Relaxed structures: amorphous Zn45In39Ga16 oxide

A learned potential made each cell by melting and quenching, and DFT then relaxed it at 0 K.

A cell of the glass, with its volume free (Ga7In17O55Zn19), relaxed in r2SCAN+rVV10:
98
Lattice="10.8081 0 0 0 10.8081 0 0 0 10.8081" pbc="T T T"
In 10.144 0.949 0.04
In 7.7 9.253 0.406
O 3.905 9.692 0.506
O 8.351 2.125 0.608
In 9.091 6.407 0.558
O 2.18 7.434 0.639
O 10.774 5.134 0.723
Zn 2.071 9.407 0.819
O 5.041 5.01 1.097
In 6.737 3.653 1.168
O 9.373 10.214 1.339
In 4.92 0.484 1.429
O 3.312 1.9 1.406
O 0.517 2.146 1.44
Zn 5.816 6.856 1.365
Ga 1.058 6.375 1.647
O 7.697 7.381 1.762
Zn 9.807 3.329 1.902
O 10.406 7.483 2.098
O 6.724 10.23 2.1
Zn 7.87 1.029 2.221
O 1.307 10 2.442
O 6.054 2.119 2.471
Ga 10.419 9.308 2.571
O 8.347 4.602 2.65
In 1.925 1.215 2.813
In 3.829 4.949 2.867
O 1.886 5.672 3.091
O 4.88 6.784 3.106
Zn 8.65 6.503 3.312
O 3.894 0.24 3.381
O 9.072 1.99 3.358
Zn 7.333 9.806 3.827
Zn 3.106 9.467 4.05
O 9.449 9.77 4.127
Zn 8.16 3.482 4.284
In 5.052 1.867 4.394
O 3.682 3.537 4.368
O 7.365 7.938 4.46
Zn 9.977 0.92 4.632
O 1.108 0.89 4.687
Zn 1.225 6.634 4.745
Ga 5.629 7.345 4.655
O 1.629 8.543 4.742
O 10 6.578 4.807
O 6.61 0.294 5.055
O 6.547 3.121 5.386
O 4.476 8.701 5.38
In 9.11 8.305 5.613
O 9.353 3.778 5.746
Zn 1.028 9.777 5.956
O 3.935 1.014 6.125
O 2.432 6.117 6.145
O 5.495 6.288 6.126
Zn 2.082 1.591 6.234
Zn 2.881 4.262 6.18
Zn 7.495 1.705 6.443
Zn 9.319 5.504 6.384
O 9.344 0.999 6.468
In 5.365 10.269 6.508
Zn 5.882 4.47 6.593
O 1.405 3.234 6.912
In 3.855 7.308 7.024
O 10.388 8.93 7.101
O 8.422 7.07 7.175
O 1.128 0.209 7.409
In 10.241 2.768 7.367
O 4.289 3.807 7.542
O 6.166 0.957 7.734
Zn 4.464 1.944 7.882
Zn 9.864 10.605 7.914
O 5.537 8.768 8.008
O 8.218 2.681 8.257
O 9.736 4.922 8.339
O 6.523 5.188 8.402
Zn 10.052 7.498 8.422
In 6.892 7.229 8.617
O 2.999 8.887 8.749
Ga 2.145 10.55 8.85
Ga 8.06 4.333 8.986
O 3.958 6.449 8.975
O 0.862 6.683 9.014
O 3.346 1.086 9.182
O 0.219 2.502 9.467
In 0.665 4.641 9.512
O 8.841 10.796 9.479
In 7.173 1.378 9.552
In 4.58 4.524 9.599
Ga 2.459 7.267 9.646
O 8.702 7.795 9.839
Ga 4.893 9.262 9.807
O 5.798 2.895 10.185
O 2.568 4.193 10.197
O 6.144 10.597 10.405
O 1.131 10.653 10.385
O 6.003 7.865 10.486
In 2.139 2.177 10.558
O 7.913 4.873 10.713

A cell of the glass, with its volume free (Ga7In17O56Zn20), relaxed in r2SCAN+rVV10:
100
Lattice="10.8565 0 0 0 10.8565 0 0 0 10.8565" pbc="T T T"
Zn 0.67 3.685 0.032
O 1.3 5.7 0.106
O 5.056 2.328 0.202
O 10.447 9.921 0.227
Ga 6.07 3.972 0.289
Zn 5.397 8.159 0.353
O 7.016 5.585 0.489
Zn 5.527 0.509 0.647
O 7.528 0.602 0.592
O 4.251 4.658 0.724
O 1.775 2.46 1.04
Ga 8.704 4.78 1.025
O 3.625 7.338 0.993
Zn 2.384 8.759 1.022
O 7.694 3.221 1.365
O 10.408 4.162 1.598
Zn 7.958 8.041 1.849
O 1.905 10.565 1.789
In 3.742 2.795 1.904
In 0.421 6.147 1.935
Ga 8.307 1.549 2
O 6.084 8.703 2.134
O 4.45 0.798 2.303
O 9.072 6.328 2.274
In 3.774 5.808 2.465
O 1.074 8.066 2.493
In 10.781 9.98 2.455
O 10.06 1.256 2.559
O 8.899 9.383 2.832
In 0.565 2.862 2.91
O 1.853 5.144 3.139
Zn 5.706 10.417 3.149
O 4.841 4.127 3.228
Ga 2.797 0.417 3.315
O 7.224 1.005 3.417
O 2.388 2.171 3.647
Zn 5.662 7.806 3.788
O 3.901 7.158 4.014
In 2.367 8.507 4.229
In 8.78 5.68 4.321
O 1.147 10.293 4.323
Zn 8.212 10.279 4.346
O 10.498 4.194 4.389
O 3.865 10.123 4.358
O 6.773 6.423 4.586
Zn 5.779 4.781 4.719
Zn 7.003 2.329 4.767
O 6.463 9.381 4.809
O 7.908 3.953 5.244
In 1.358 5.188 5.235
O 9.118 7.53 5.284
O 1.47 7.268 5.644
Zn 7.367 7.935 5.931
O 9.217 10.809 5.891
O 6.593 1.05 6.134
Zn 10.014 3.471 6.143
In 0.44 0.072 6.165
In 5.114 10.363 6.2
O 2.558 3.972 6.317
O 5.522 3.84 6.404
O 0.469 2.026 6.743
O 10.57 5.39 6.81
O 4.385 6.47 6.778
In 10.497 7.615 6.751
Ga 8.139 0.822 7.094
Ga 4.037 4.682 7.093
O 3.463 9.412 7.074
Zn 2.78 7.647 7.159
O 6.357 8.8 7.445
O 8.772 2.589 7.474
In 7.284 4.096 7.468
O 0.502 9.381 7.488
O 7.269 6.175 7.787
Zn 2.144 2.827 7.909
Ga 5.627 7.154 7.927
O 4.939 0.677 8.149
Zn 10.488 2.22 8.533
O 2.078 6.627 8.566
O 8.014 0.186 8.821
O 3.819 4.019 8.802
O 9.929 7.506 8.832
Zn 6.306 10.156 8.947
In 3.335 10.379 8.918
O 2.08 1.193 9.038
O 0.794 3.716 8.982
In 0.235 5.685 8.972
Zn 4.896 2.389 9.059
O 6.776 3.305 9.383
Zn 0.27 8.936 9.428
O 5.113 6.97 9.635
In 8.039 6.674 9.7
Zn 8.105 1.967 10.012
O 9.338 5.104 10.112
In 3.307 5.899 10.12
O 1.98 9.452 10.137
O 10.063 1.818 10.326
O 4.986 9.917 10.341
Zn 8.62 10.076 10.597
O 7.646 8.393 10.737
In 1.041 0.706 10.841

A cell of the glass, with its volume free (Ga7In17O56Zn20), relaxed in r2SCAN+rVV10:
100
Lattice="10.7997 0 0 0 10.7997 0 0 0 10.7997" pbc="T T T"
In 3.674 5.229 0.14
Ga 8.423 8.812 0.066
O 10.325 8.895 0.2
O 4.028 7.228 0.502
O 7.611 10.454 0.697
O 5.258 3.852 0.776
O 6.872 7.96 0.807
O 8.723 5.665 1.015
O 10.717 3.71 1.079
O 4.394 10.552 1.096
Zn 0.304 1.692 1.243
Zn 8.671 3.76 1.305
Ga 0.825 5.303 1.429
Zn 2.508 10.786 1.368
O 1.969 8.878 1.575
Zn 6.077 9.686 1.647
O 2.597 4.705 1.813
O 7.546 2.43 2.167
Zn 8.261 0.589 2.298
Zn 3.735 8.134 2.254
O 10.135 0.453 2.44
Ga 6.017 3.444 2.372
In 7.626 6.756 2.351
O 8.894 8.485 2.539
In 0.13 8.584 2.46
O 1.816 1.338 2.575
Zn 2.499 3.033 2.791
O 0.352 6.432 2.817
O 6.479 5.107 3.039
O 5.315 9.013 3.239
O 4.413 3.245 3.398
In 3.757 5.25 3.883
O 3.613 7.214 3.944
O 7.516 10.657 4.08
In 0.385 0.783 4.178
O 1.816 4.418 4.227
O 7.399 7.176 4.426
O 0.088 9.514 4.449
O 9.492 4.446 4.545
Ga 0.224 5.573 4.596
In 8.719 8.811 4.604
Zn 5.608 10.133 4.743
Zn 5.431 7.475 4.773
In 7.424 5.036 4.981
Ga 7.78 1.363 5.121
O 6.858 2.919 5.077
Zn 4.9 2.781 5.183
O 9.6 1.42 5.502
O 1.69 1.61 5.517
O 5.259 5.51 5.51
O 10.476 7.096 5.562
O 4.85 0.841 5.655
Zn 1.988 3.461 5.93
Zn 3.004 0.416 6.128
Zn 10.006 3.377 6.096
O 5.662 8.773 6.323
O 2.626 9.361 6.281
In 0.619 8.846 6.43
O 0.631 4.727 6.508
O 3.771 3.382 6.668
O 8.944 8.915 6.656
O 7.427 0.573 6.837
O 7.897 5.585 6.92
Ga 9.361 0.721 7.447
In 5.659 1.536 7.515
In 9.395 6.894 7.506
In 4.938 5.11 7.55
In 3.92 8.4 7.57
O 0.237 10.661 7.615
O 9.47 2.581 7.822
In 7.262 9.283 7.835
O 6.268 3.454 7.89
O 3.329 6.44 7.945
Zn 8.114 4.036 8.05
O 3.562 0.923 8.195
O 0.575 7.615 8.246
In 1.311 5.611 8.339
Zn 2.962 2.749 8.492
Zn 1.767 0.121 8.704
O 1.407 3.625 9.022
O 9.734 5.267 8.95
O 5.516 9.053 9.013
O 8.613 10.62 8.981
O 8.215 7.823 9.218
O 2.817 9.301 9.241
O 4.115 4.029 9.321
O 6.145 5.698 9.417
O 5.893 1.438 9.625
In 10.293 3.342 9.696
Ga 5.964 3.586 9.875
In 4.467 10.661 9.901
Zn 8.074 5.899 10.016
O 7.855 3.456 10.131
Zn 10.354 10.655 10.105
Zn 7.778 1.247 10.229
Zn 5.623 7.413 10.203
In 1.503 8.136 10.335
O 1.429 0.58 10.58
O 9.693 1.593 10.644
O 1.454 6.071 10.585

A cell of the glass, with its volume free (Ga7In17O56Zn20), relaxed in r2SCAN+rVV10:
100
Lattice="10.7413 0 0 0 10.7413 0 0 0 10.7413" pbc="T T T"
O 7.086 9.151 0.047
Zn 10.681 1.558 0.107
In 5.842 6.083 0.094
O 9.899 6.069 0.072
O 1.216 0.105 0.165
Zn 1.033 6.433 0.199
Ga 2.808 4.048 0.458
O 7.377 3.951 0.6
In 3.134 0.978 0.979
O 4.533 4.575 1.058
O 10.142 2.912 1.277
O 4.439 7.592 1.289
O 9.801 8.762 1.33
Zn 6.111 8.659 1.643
O 1.81 5.495 1.705
O 7.024 6.84 1.702
O 4.978 1.854 1.835
O 2.386 2.916 1.89
Zn 0.694 9.844 1.852
In 9.113 6.872 1.96
O 7.736 0.98 2.412
In 8.282 3.134 2.358
Zn 0.663 3.92 2.359
O 2.321 0.204 2.675
O 9.488 4.944 2.683
In 2.98 6.973 2.68
Ga 5.998 0.894 3.035
In 4.273 3.518 3.04
O 1.43 8.373 2.996
O 5.615 9.849 3.044
Zn 6.143 5.873 3.14
O 6.496 3.979 3.336
O 10.414 10.661 3.637
O 4.215 5.548 3.684
Zn 1.237 1.389 3.834
Ga 8.685 0.454 3.933
O 9.53 7.277 4.087
Zn 2.754 9.639 4.053
O 0.611 3.209 4.302
Zn 10.714 8.788 4.251
O 8.717 2.294 4.398
Zn 10.332 5.233 4.37
O 3.803 8.078 4.382
O 6.741 7.061 4.52
O 5.801 1.714 4.727
O 3.31 3.045 4.813
In 5.825 8.887 4.9
O 1.27 5.784 5.16
O 7.779 10.146 5.233
O 2.096 0.316 5.285
In 7.038 3.603 5.315
Ga 8.304 6.682 5.364
Zn 3.755 1.325 5.603
Ga 1.94 3.996 5.628
O 8.788 4.887 5.61
In 4.092 6.308 5.645
O 4.739 10.294 6.047
In 9.887 2.585 6.082
O 0.139 8.711 6.235
O 5.823 4.954 6.392
Ga 0.939 7.031 6.546
In 6.347 0.807 6.639
O 5.243 7.782 6.693
Zn 1.032 10.638 6.797
O 7.796 2.433 6.929
O 0.933 3.125 6.936
O 3.141 4.864 6.954
O 8.25 7.473 7.049
In 8.958 9.522 7.044
O 10.013 0.655 7.083
O 2.643 7.467 7.082
Zn 3.709 9.098 7.188
O 4.539 1.848 7.374
Zn 4.675 3.726 7.544
O 0.175 6.034 7.898
In 6.302 6.478 7.858
O 7.365 10.424 8.078
O 2.368 10.261 8.164
Zn 0.601 4.154 8.506
In 3.131 6.183 8.731
Zn 3.531 0.988 8.806
In 8.444 1.605 8.779
In 9.338 6.872 8.913
O 9.859 8.913 9.104
O 5.06 4.723 9.176
O 9.909 3.073 9.257
O 4.812 7.317 9.335
O 7.508 6.122 9.443
O 6.471 1.652 9.508
Zn 1.098 9.445 9.489
O 1.894 4.868 9.808
Zn 6.193 10.527 9.828
O 2.031 7.792 10.03
O 3.448 2.443 10.179
O 4.257 10.455 10.307
O 9.111 0.567 10.417
Zn 3.794 8.599 10.481
In 5.588 3.057 10.627
Zn 9.165 4.226 10.639
Ga 8.879 9.542 10.68
